Relaxed structures: I-42d ZnGeAs2(110) on Fm-3m SrTe(100)

3 cells of ZnGeAs2(110) on 6 of SrTe(100), with [1-11] along [001]; the film is strained by +2.8% and −2.8% in the plane and +0.3% along its normal. The learned potential PET-MAD placed the film on the substrate, for up to three pairs of terminations. DFT then relaxed up to 6 Å on each side of the interface, with the rest of the substrate held and the rest of the film rigid, and the same atoms of each slab alone.

The interface (72 As, 36 Ge, 36 Sr, 36 Te and 36 Zn atoms), relaxed in r2SCAN+rVV10:
216
Lattice="4.723 4.723 0 -14.169 14.169 0 0 0 56" pbc="T T F"
Te 0.004 0.004 6.919
Te -4.719 4.727 6.919
Te 0.004 4.727 6.919
Te -9.442 9.45 6.919
Te -4.719 9.45 6.919
Te -9.442 14.173 6.919
Sr -2.355 2.364 7.045
Sr -7.078 7.087 7.045
Sr -2.355 7.087 7.045
Sr -11.801 11.81 7.045
Sr -7.078 11.81 7.045
Sr -11.801 16.533 7.045
Sr 0.007 0.005 10.261
Te -2.358 2.365 10.303
Te 2.365 2.366 10.303
Sr -4.716 4.728 10.261
Sr 0.007 4.728 10.261
Te -7.081 7.089 10.303
Te -2.358 7.089 10.303
Sr -9.439 9.45 10.261
Sr -4.716 9.45 10.261
Te -11.804 11.812 10.303
Te -7.081 11.812 10.303
Sr -9.439 14.173 10.261
Te 0 0 13.61
Sr -2.362 2.361 13.61
Sr 2.362 2.362 13.61
Te -4.723 4.723 13.61
Te 0 4.723 13.61
Sr -7.085 7.084 13.61
Sr -2.361 7.085 13.61
Te -9.446 9.446 13.61
Te -4.723 9.446 13.61
Sr -11.808 11.807 13.61
Sr -7.085 11.807 13.61
Te -9.446 14.169 13.61
Sr 0 0 16.95
Te -2.362 2.361 16.95
Te 2.362 2.362 16.95
Sr -4.723 4.723 16.95
Sr 0 4.723 16.95
Te -7.085 7.084 16.95
Te -2.361 7.085 16.95
Sr -9.446 9.446 16.95
Sr -4.723 9.446 16.95
Te -11.808 11.807 16.95
Te -7.085 11.807 16.95
Sr -9.446 14.169 16.95
Sr 2.281 7.008 20.233
Sr -11.755 11.854 20.213
Te -9.424 14.251 20.239
Sr -11.806 16.523 20.25
Te -0.063 4.613 20.349
Te 4.711 4.732 20.332
Sr -2.436 6.991 20.308
Te -4.727 9.434 20.316
Te -0.109 9.383 20.284
Te -9.364 9.469 20.258
Sr -2.376 11.806 20.289
Sr -7.051 11.877 20.312
Te 2.196 6.777 23.425
Te -11.728 12.033 23.365
Te -2.635 6.904 23.616
Sr -0.103 9.182 23.616
Sr -4.825 9.49 23.648
Sr -9.446 9.689 23.6
Te -6.957 11.962 23.596
Sr -9.242 14.292 23.585
Sr -14.009 14.246 23.698
Sr -0.335 4.591 23.781
Te -2.365 11.693 24.059
Te 2.429 2.54 24.218
As -0.685 8.074 26.515
As -8.655 9.605 26.547
Ge -10.004 13.498 26.531
As -11.835 15.356 26.544
As -1.542 2.691 26.639
As -8 14.98 26.636
Ge -7.049 7.847 26.709
As -4.782 8.754 26.667
Zn -2.895 7.206 26.952
Zn -6.113 13.469 27.03
Ge 0.961 6.544 27.076
Zn 0.049 0.949 27.21
Zn 2.439 2.787 28.504
As -2.409 10.995 28.598
As 0.863 4.745 28.675
As -3.182 5.529 28.707
Zn -0.676 9.243 28.716
Ge -4.632 10.044 28.704
Zn -8.657 10.752 28.689
As -6.418 11.747 28.708
Ge -7.727 16.233 28.665
As -9.525 17.989 28.726
Ge -1.396 3.835 28.787
As -10.303 12.587 28.759
Ge 0.07 0.541 30.703
As -1.595 2.362 30.72
Zn 0.911 6.133 30.744
Ge -3.068 6.899 30.72
Zn -7.004 7.648 30.665
As -0.851 7.858 30.707
As -4.793 8.646 30.701
As -8.744 9.404 30.713
Ge -6.23 13.15 30.702
Zn -10.156 13.975 30.723
As -7.941 14.926 30.719
As -11.899 15.724 30.658
Ge 2.448 2.927 32.71
Zn -1.497 3.719 32.707
As 0.716 4.696 32.71
As -3.226 5.486 32.704
Ge -0.701 9.225 32.71
Zn -4.646 10.017 32.707
Ge -8.572 10.799 32.71
As -2.433 10.993 32.71
As -6.374 11.783 32.704
As -10.305 12.567 32.71
Zn -7.795 16.314 32.707
As -9.523 18.081 32.704
Zn 0.078 0.57 34.712
As -1.651 2.338 34.715
Ge 0.874 6.077 34.711
Zn -3.07 6.867 34.712
Ge -6.998 7.651 34.711
As -0.858 7.843 34.71
As -4.8 8.635 34.715
As -8.73 9.418 34.71
Zn -6.219 13.164 34.712
Ge -10.147 13.948 34.711
As -7.949 14.932 34.715
As -11.879 15.715 34.71
Zn 2.439 2.932 36.717
Ge -1.488 3.715 36.719
As 0.71 4.699 36.714
As -3.22 5.483 36.72
Zn -0.71 9.229 36.717
Ge -4.636 10.012 36.719
Zn -8.582 10.804 36.717
As -2.439 10.996 36.714
As -6.369 11.78 36.72
As -10.31 12.57 36.714
Ge -7.785 16.309 36.719
As -9.518 18.077 36.72
Ge 0.086 0.567 38.721
As -1.645 2.333 38.72
Zn 0.866 6.08 38.722
Ge -3.062 6.864 38.721
Zn -7.006 7.654 38.722
As -0.864 7.848 38.725
As -4.794 8.63 38.72
As -8.736 9.422 38.725
Ge -6.211 13.161 38.721
Zn -10.155 13.951 38.722
As -7.943 14.928 38.72
As -11.884 15.719 38.725
Ge 2.448 2.927 40.73
Zn -1.497 3.719 40.727
As 0.716 4.696 40.73
As -3.226 5.486 40.724
Ge -0.701 9.225 40.73
Zn -4.646 10.017 40.727
Ge -8.572 10.799 40.73
As -2.433 10.993 40.73
As -6.374 11.783 40.724
As -10.305 12.567 40.73
Zn -7.795 16.314 40.727
As -9.523 18.081 40.724
Zn 0.078 0.57 42.732
As -1.651 2.338 42.735
Ge 0.874 6.077 42.731
Zn -3.07 6.867 42.732
Ge -6.998 7.651 42.731
As -0.858 7.843 42.73
As -4.8 8.635 42.735
As -8.73 9.418 42.73
Zn -6.219 13.164 42.732
Ge -10.147 13.948 42.731
As -7.949 14.932 42.735
As -11.879 15.715 42.73
Zn 2.446 2.944 44.72
Ge -1.5 3.718 44.731
As -3.215 5.502 44.733
Zn -0.703 9.241 44.72
Ge -4.649 10.015 44.731
Zn -8.575 10.816 44.72
As -6.364 11.799 44.733
Ge -7.797 16.312 44.731
As -9.513 18.096 44.733
As 0.706 4.708 44.757
As -2.442 11.006 44.757
As -10.314 12.58 44.757
As -1.662 2.321 46.717
As -0.805 7.836 46.743
As -4.81 8.619 46.717
As -8.676 9.41 46.743
As -7.959 14.916 46.717
As -11.825 15.707 46.743
Ge 0.121 0.599 46.756
Ge -3.028 6.897 46.756
Ge -6.177 13.194 46.756
Zn 0.876 5.984 46.878
Zn -6.996 7.558 46.878
Zn -10.145 13.855 46.878
Ge 2.428 3.36 48.307
Zn -1.355 4.106 48.315
Ge -0.72 9.658 48.307
Zn -4.504 10.403 48.315
Ge -8.592 11.232 48.307
Zn -7.653 16.701 48.315
As -3.22 5.679 48.86
As -6.368 11.976 48.86
As -9.517 18.274 48.86
As 0.807 4.837 49.093
As -2.341 11.135 49.093
As -10.213 12.709 49.093

The strained slab of I-42d ZnGeAs2(110) alone (72 As, 36 Ge and 36 Zn atoms), relaxed in r2SCAN+rVV10:
144
Lattice="4.723 4.723 0 -14.169 14.169 0 0 0 35.84" pbc="T T F"
As -0.774 7.984 6.536
As -8.646 9.558 6.536
As -11.795 15.856 6.536
As -1.655 2.514 6.795
As -4.804 8.811 6.796
As -7.953 15.108 6.797
Zn 0.221 0.969 7.347
Ge 0.836 6.489 7.332
Zn -2.927 7.267 7.347
Ge -7.037 8.063 7.333
Zn -6.077 13.564 7.348
Ge -10.186 14.361 7.333
Zn 2.438 2.812 8.768
Zn -0.711 9.109 8.768
Zn -8.583 10.683 8.768
Ge -1.486 3.738 8.895
As 0.751 4.666 8.887
As -3.254 5.462 8.919
Ge -4.635 10.035 8.895
As -2.397 10.963 8.888
As -6.403 11.759 8.92
As -10.269 12.537 8.888
Ge -7.784 16.332 8.896
As -9.552 18.056 8.919
Ge 0.05 0.553 10.915
As -1.654 2.338 10.901
Zn 0.857 6.088 10.918
Ge -3.099 6.851 10.915
Zn -7.015 7.663 10.918
As -0.894 7.844 10.885
As -4.802 8.636 10.901
As -8.766 9.418 10.885
Ge -6.247 13.148 10.915
Zn -10.164 13.96 10.918
As -7.951 14.932 10.902
As -11.915 15.716 10.885
Ge 2.429 2.914 12.91
Zn -1.516 3.705 12.907
As 0.697 4.682 12.91
As -3.245 5.472 12.904
Ge -0.72 9.211 12.91
Zn -4.665 10.003 12.907
Ge -8.591 10.785 12.91
As -2.452 10.979 12.91
As -6.393 11.769 12.904
As -10.324 12.554 12.91
Zn -7.814 16.3 12.907
As -9.542 18.067 12.904
Zn 0.06 0.556 14.912
As -1.67 2.324 14.915
Ge 0.855 6.063 14.911
Zn -3.089 6.853 14.912
Ge -7.017 7.637 14.911
As -0.877 7.83 14.91
As -4.819 8.621 14.915
As -8.749 9.404 14.91
Zn -6.238 13.151 14.912
Ge -10.166 13.935 14.911
As -7.968 14.919 14.915
As -11.898 15.701 14.91
Zn 2.42 2.918 16.917
Ge -1.507 3.701 16.919
As 0.691 4.685 16.914
As -3.239 5.469 16.92
Zn -0.729 9.216 16.917
Ge -4.655 9.998 16.919
Zn -8.601 10.79 16.917
As -2.458 10.982 16.914
As -6.388 11.766 16.92
As -10.329 12.557 16.914
Ge -7.804 16.296 16.919
As -9.537 18.064 16.92
Ge 0.067 0.553 18.921
As -1.664 2.319 18.92
Zn 0.847 6.066 18.922
Ge -3.081 6.85 18.921
Zn -7.025 7.64 18.922
As -0.883 7.834 18.925
As -4.813 8.617 18.92
As -8.755 9.409 18.925
Ge -6.23 13.148 18.921
Zn -10.174 13.938 18.922
As -7.962 14.914 18.92
As -11.903 15.706 18.925
Ge 2.429 2.914 20.929
Zn -1.516 3.705 20.927
As 0.697 4.682 20.93
As -3.245 5.472 20.924
Ge -0.72 9.211 20.929
Zn -4.665 10.003 20.927
Ge -8.591 10.785 20.929
As -2.452 10.979 20.93
As -6.393 11.769 20.924
As -10.324 12.554 20.93
Zn -7.814 16.3 20.927
As -9.542 18.067 20.924
Zn 0.06 0.556 22.932
As -1.67 2.324 22.935
Ge 0.855 6.063 22.931
Zn -3.089 6.853 22.932
Ge -7.017 7.637 22.931
As -0.877 7.83 22.93
As -4.819 8.621 22.935
As -8.749 9.404 22.93
Zn -6.238 13.151 22.932
Ge -10.166 13.935 22.931
As -7.968 14.919 22.935
As -11.898 15.701 22.93
Zn 2.427 2.93 24.92
Ge -1.519 3.704 24.931
As -3.234 5.488 24.933
Zn -0.722 9.227 24.92
Ge -4.668 10.001 24.931
Zn -8.594 10.802 24.92
As -6.383 11.785 24.933
Ge -7.816 16.299 24.931
As -9.532 18.083 24.933
As 0.688 4.695 24.956
As -2.461 10.992 24.956
As -10.333 12.566 24.956
As -1.681 2.308 26.917
As -0.824 7.822 26.943
As -4.829 8.605 26.917
As -8.695 9.396 26.943
As -7.978 14.902 26.917
As -11.844 15.694 26.943
Ge 0.102 0.586 26.956
Ge -3.047 6.883 26.956
Ge -6.196 13.18 26.956
Zn 0.857 5.97 27.078
Zn -7.015 7.544 27.078
Zn -10.164 13.842 27.078
Ge 2.409 3.347 28.507
Zn -1.375 4.092 28.515
Ge -0.739 9.644 28.507
Zn -4.523 10.39 28.515
Ge -8.611 11.218 28.507
Zn -7.672 16.687 28.515
As -3.239 5.665 29.06
As -6.387 11.963 29.06
As -9.536 18.26 29.06
As 0.788 4.824 29.293
As -2.361 11.121 29.293
As -10.232 12.695 29.293
